Relaxed surfaces of Ba4MgGe2N6 (Fddd)

Miller indices refer to the conventional cell with roughly a = 8.2 Å, b = 11.2 Å, c = 20.8 Å. A slab's termination, or an adsorbate's site, needn't be the most stable one. Unless it was free, the lattice is the bulk crystal's, which may come from another functional.

A (011) slab (24 Ba, 12 Ge, 6 Mg and 36 N atoms), relaxed in r2SCAN:
78
Lattice="8.1755 0 0 0 11.8149 0 0 0 29.1227" pbc="T T F"
Ba 2.088 0.202 7.992
Ba 8.131 6.109 7.992
Ba 5.994 0.553 8.221
Ba 4.225 6.46 8.221
N 6.108 4.119 8.474
N 4.112 10.026 8.474
N 0.345 1.896 8.875
N 1.699 7.803 8.875
N 3.694 1.88 9.015
N 6.525 7.788 9.015
Mg 2.024 3.231 9.543
Ge 7.443 3.244 9.544
Mg 0.02 9.138 9.543
Ge 2.776 9.151 9.544
Ge 4.779 3.292 9.553
Ge 5.44 9.199 9.553
N 3.638 4.599 10.173
N 6.581 10.507 10.173
N 0.414 4.511 10.264
N 1.63 10.418 10.264
N 6.111 2.602 10.817
N 4.109 8.51 10.817
Ba 6.168 5.891 11.132
Ba 4.052 11.798 11.132
Ba 0.004 0.39 11.271
Ba 2.04 6.298 11.271
Ba 4.072 3.298 12.862
Ba 6.148 9.206 12.862
Ba 8.148 3.66 13.055
Ba 2.071 9.567 13.055
N 2.084 1.047 13.291
N 8.135 6.955 13.291
N 5.698 5.078 13.83
N 4.522 10.985 13.83
N 2.408 4.997 13.99
N 7.811 10.905 13.99
Ge 0.75 0.443 14.561
Ge 3.409 0.443 14.561
Mg 6.166 0.443 14.561
Ge 1.294 6.351 14.561
Mg 4.054 6.351 14.561
Ge 6.81 6.351 14.561
N 7.811 1.797 15.133
N 2.408 7.704 15.133
N 4.522 1.716 15.292
N 5.698 7.624 15.292
N 8.135 5.747 15.832
N 2.084 11.654 15.832
Ba 2.071 3.134 16.067
Ba 8.148 9.042 16.067
Ba 6.148 3.496 16.261
Ba 4.072 9.403 16.261
Ba 0.004 0.496 17.852
Ba 2.04 6.404 17.852
Ba 4.052 0.903 17.991
Ba 6.168 6.811 17.991
N 4.109 4.192 18.305
N 6.111 10.099 18.305
N 6.581 2.195 18.95
N 1.63 2.283 18.859
N 3.638 8.102 18.95
N 0.414 8.191 18.859
Ge 5.44 3.502 19.57
Mg 0.02 3.563 19.58
Ge 2.776 3.55 19.579
Ge 4.779 9.41 19.57
Mg 2.024 9.471 19.58
Ge 7.443 9.458 19.579
N 6.525 4.914 20.107
N 3.694 10.821 20.107
N 1.699 4.898 20.248
N 0.345 10.806 20.248
N 4.112 2.675 20.649
N 6.108 8.583 20.649
Ba 5.994 0.334 20.902
Ba 4.225 6.241 20.902
Ba 2.088 0.685 21.13
Ba 8.131 6.592 21.13

A (010) slab (16 Ba, 8 Ge, 4 Mg and 24 N atoms), relaxed in r2SCAN:
52
Lattice="8.1755 0 0 -4.0878 10.3592 0 0 0 27.1377" pbc="T T F"
N 0 0 8.248
Ba -0.038 2.778 9.18
Ba 4.126 7.581 9.18
Ba 4.15 3.327 9.321
Ba -0.062 7.032 9.321
Ge 1.351 0.016 9.51
Mg 4.088 0 9.45
N 2.459 1.478 9.511
N 1.629 8.881 9.511
Ge 2.737 10.343 9.51
N 5.727 1.464 9.657
N -1.64 8.895 9.657
N -2.044 5.18 10.508
N 0 0 10.998
N 0.393 3.684 11.832
N 3.694 6.675 11.832
Ge -0.719 5.155 11.927
Mg 2.044 5.18 11.95
Ge 4.807 5.204 11.927
N 3.692 3.735 12.01
N 0.395 6.624 12.01
Ba 2.05 1.686 12.209
Ba 2.038 8.673 12.209
Ba 6.206 2.071 12.26
Ba -2.118 8.288 12.26
N -2.044 5.18 13.333
N 4.088 0 13.805
Ba 4.013 3.108 14.878
Ba -0.006 3.494 14.929
Ba 4.094 6.866 14.929
Ba 0.074 7.251 14.878
N 6.527 1.444 15.128
N -2.439 8.915 15.128
Mg 0 0 15.188
Ge 2.763 0.025 15.21
Ge 1.325 10.334 15.21
N 1.65 1.496 15.306
N 2.437 8.864 15.306
N 2.044 5.18 16.14
N 4.088 0 16.63
N 4.492 3.716 17.481
N -0.404 6.643 17.481
N -0.415 3.701 17.627
Ge 0.693 5.164 17.627
Ge 3.395 5.196 17.627
N 4.503 6.658 17.627
Mg -2.044 5.18 17.687
Ba 6.069 1.853 17.817
Ba -1.982 8.506 17.817
Ba 2.082 2.401 17.958
Ba 2.006 7.958 17.958
N 2.044 5.18 18.89

A (012) slab (24 Ba, 12 Ge, 6 Mg and 36 N atoms), relaxed in r2SCAN with the first 32 atoms held:
78
Lattice="8.1755 0 0 -4.0878 15.3762 0 0 0 27.4227" pbc="T T F"
N 0.402 11.642 11.615
N 3.686 11.519 11.728
N 4.088 5.939 11.789
N -2.044 13.608 11.806
N -1.642 8.028 11.867
N 1.642 7.905 11.98
Ba 4.088 0.427 12.087
Ba 0 0.702 12.388
Ge -0.714 12.568 12.754
Mg 2.044 12.568 12.754
Ge 4.802 12.568 12.754
Ba 4.088 9.058 13.121
Ba 0 9.333 13.422
N 5.73 1.855 13.529
N 2.445 1.732 13.642
N 0 3.821 13.72
N -2.044 11.528 13.703
N 3.686 13.617 13.781
N 0.402 13.494 13.894
Ba 6.132 6.016 14
Ba 2.044 6.29 14.302
Ge 1.329 2.781 14.668
Mg 4.088 2.781 14.668
Ge 6.846 2.781 14.668
Ba -2.044 14.647 15.035
Ba 2.044 14.922 15.336
N 4.489 7.444 15.443
N 0 1.74 15.617
N -0.402 7.32 15.555
N 2.044 9.41 15.634
N 2.445 3.83 15.695
N 5.73 3.706 15.807
Ba 0.019 4.804 8.354
N -0.888 11.993 8.391
Ba 4.118 5.304 8.586
N 0.008 11.221 8.643
N 3.496 0.229 8.932
Ba 1.186 13.731 8.948
Ge 7.525 1.153 8.982
Ge 4.898 1.555 8.976
Mg 2.283 1.846 9.146
Ba -2.471 13.906 9.21
N 0.447 2.495 9.737
N 3.892 2.965 9.78
N 6.521 5.907 9.814
N 1.669 5.987 9.753
N 4.094 8.068 10.014
Ba 2.05 10.186 10.182
N 6.166 0.807 10.316
Ba -2.061 10.386 10.44
Mg -0.001 7.016 10.84
Ge 5.426 7.004 10.843
Ge 2.766 7.007 10.854
Ba 6.191 3.467 11.31
Ba 2.137 3.887 11.602
Ba 3.994 11.462 15.821
Ba -0.059 11.882 16.112
Mg -2.043 8.333 16.583
Ge 0.706 8.345 16.58
Ge 3.366 8.341 16.569
Ba 0.017 4.963 16.983
N -0.034 14.541 17.107
Ba 4.082 5.162 17.24
N 2.038 7.281 17.409
N -0.389 9.442 17.609
N 2.239 12.384 17.642
N 4.463 9.362 17.67
N -2.491 12.854 17.685
Ba 0.427 1.443 18.212
Mg 3.849 13.502 18.277
Ge 1.233 13.793 18.446
Ge -1.393 14.196 18.441
Ba 4.945 1.618 18.475
N 2.635 15.12 18.491
N 6.124 4.127 18.78
Ba 2.013 10.045 18.836
N 7.019 3.355 19.032
Ba -2.063 10.545 19.069
